Relaxed surfaces of Nb2CuSi2 (C2/m)

Miller indices refer to the conventional cell with roughly a = 9.7 Å, b = 3.6 Å, c = 9.3 Å, beta = 118.0°. A slab's termination, or an adsorbate's site, needn't be the most stable one. Unless it was free, the lattice is the bulk crystal's, which may come from another functional.

A (20-1) slab (6 Cu, 12 Nb and 12 Si atoms), relaxed in r2SCAN+rVV10:
30
Lattice="3.668 0 0 1.834 8.1465 0 0 0 28.5323" pbc="T T F"
Cu 1.834 5.252 7.374
Si 3.668 0.322 7.881
Si 3.668 4.084 8.152
Nb 1.834 2.034 8.639
Nb 3.668 6.831 8.575
Nb 1.834 4.929 10.093
Si 3.668 2.91 10.299
Nb 3.668 0.18 10.566
Si 3.668 6.518 11.137
Cu 1.834 2.17 11.449
Cu 3.668 4.465 12.15
Si 1.834 0.148 12.652
Si 1.834 3.757 13.233
Nb 1.834 6.472 13.215
Nb 3.668 1.752 13.556
Nb 3.668 4.56 14.977
Si 1.834 2.555 15.299
Nb 3.668 7.987 15.317
Si 1.834 6.164 15.881
Cu 3.668 1.847 16.382
Cu 1.834 4.142 17.083
Si 1.834 7.941 17.395
Nb 3.668 6.132 17.966
Si 3.668 3.402 18.233
Nb 1.834 1.383 18.439
Nb 1.834 4.279 19.894
Nb 1.834 7.628 19.957
Si 3.668 2.228 20.381
Si 3.668 5.99 20.651
Cu 1.834 1.06 21.158

A (001) slab (4 Cu, 8 Nb and 8 Si atoms), relaxed in r2SCAN+rVV10:
20
Lattice="3.668 0 0 1.834 4.8359 0 0 0 29.9666" pbc="T T F"
Si 3.668 3.782 7.441
Cu 3.668 0.045 8.09
Nb 1.834 2.116 8.337
Si 3.668 1.343 9.966
Nb 3.668 3.992 10.137
Nb 1.834 2.036 11.743
Si 1.834 4.738 11.83
Nb 3.668 3.959 13.53
Cu 3.668 1.186 13.749
Si 1.834 2.273 14.448
Si 1.834 4.417 15.518
Cu 1.834 0.668 16.217
Nb 3.668 2.731 16.437
Si 1.834 1.952 18.137
Nb 1.834 4.654 18.223
Nb 3.668 2.698 19.829
Si 1.834 0.512 20.001
Nb 1.834 4.574 21.63
Cu 1.834 1.809 21.876
Si 3.668 2.908 22.525

A (31-1) slab (10 Cu, 20 Nb and 20 Si atoms), relaxed in r2SCAN+rVV10:
50
Lattice="7.3252 0 0 1.7855 8.1572 0 0 0 25.7975" pbc="T T F"
Si 5.02 4.641 7.507
Cu 7.237 5.189 7.459
Si 5.455 0.922 7.613
Si 1.249 3.371 7.984
Nb 2.723 5.588 7.951
Nb 0.89 0.72 8.335
Nb 5.379 7.219 8.328
Si 8.096 7.115 8.411
Nb 3.582 2.491 8.52
Cu 6.371 2.874 8.458
Cu 4.592 5.022 9.807
Si 2.734 0.634 10.125
Si 2.417 4.269 10.092
Nb 7.333 5.27 10.16
Nb 5.523 0.517 10.44
Nb 2.635 6.966 10.54
Nb 0.803 2.239 10.727
Si 5.671 3.172 10.68
Si 5.449 6.849 10.985
Cu 3.574 2.494 11.202
Cu 1.839 4.794 12.235
Si 7.294 0.414 12.439
Si 7.032 4.075 12.484
Nb 4.565 5.004 12.599
Nb 2.757 0.296 12.85
Nb 7.229 6.753 12.947
Nb 5.421 2.045 13.198
Si 2.953 2.974 13.313
Si 2.691 6.635 13.358
Cu 0.821 2.255 13.562
Cu 6.412 4.555 14.595
Si 4.536 0.2 14.813
Si 4.314 3.877 15.118
Nb 1.857 4.81 15.071
Nb 0.026 0.083 15.257
Nb 4.463 6.532 15.357
Nb 2.653 1.779 15.637
Si 7.569 2.78 15.706
Si 7.252 6.415 15.673
Cu 5.393 2.027 15.991
Cu 3.614 4.175 17.339
Nb 6.404 4.558 17.278
Si 3.675 8.091 17.386
Nb 1.771 6.329 17.463
Nb 6.392 7.987 17.469
Nb 7.262 1.461 17.846
Si 1.411 3.678 17.814
Si 4.531 6.127 18.184
Cu 2.748 1.86 18.338
Si 4.966 2.408 18.29

A (112) slab (10 Cu, 20 Nb and 20 Si atoms), relaxed in r2SCAN+rVV10:
50
Lattice="5.172 0 0 -1.3424 11.6528 0 0 0 25.634" pbc="T T F"
Si 1.576 2.122 7.34
Si 2.677 6.995 7.504
Cu -0.032 0.461 7.647
Nb 2.642 4.502 7.972
Cu 0.054 3.779 8.119
Nb 3.908 9.271 8.093
Si 1.284 8.77 8.201
Si 3.662 2.132 8.419
Nb -0.039 6.487 8.392
Nb 1.175 11.355 8.431
Si -1.136 11.284 9.745
Si 1.181 4.65 9.992
Nb 1.351 2.092 10.121
Nb 2.537 6.923 10.238
Cu 2.386 9.738 10.219
Cu 3.934 1.313 10.593
Nb 3.728 4.056 10.611
Nb -0.16 8.946 10.683
Si -0.124 6.327 10.94
Si 0.934 11.45 11.033
Si 2.775 8.766 12.193
Si -0.027 2.22 12.365
Nb 3.869 11.279 12.486
Nb 1.252 4.509 12.588
Cu 1.089 7.322 12.63
Nb 2.474 1.583 13.046
Cu 1.295 10.423 13.004
Nb 3.687 6.466 13.148
Si 3.753 3.873 13.269
Si -0.391 8.98 13.441
Si 1.45 6.296 14.601
Si 2.508 11.418 14.694
Nb -0.002 2.036 15.023
Cu -0.208 4.78 15.041
Nb 2.544 8.799 14.952
Cu -0.002 8.007 15.415
Nb -0.153 10.822 15.396
Nb 2.376 4 15.513
Si 2.545 1.442 15.642
Si 3.52 6.461 15.889
Si 0.064 3.96 17.215
Nb 1.209 6.39 17.203
Nb 2.423 11.259 17.242
Si 1.1 8.975 17.433
Cu 3.672 2.313 17.515
Nb 3.648 8.474 17.541
Nb 1.084 1.591 17.662
Cu 3.758 5.631 17.987
Si -0.293 10.751 18.13
Si 2.15 3.97 18.294
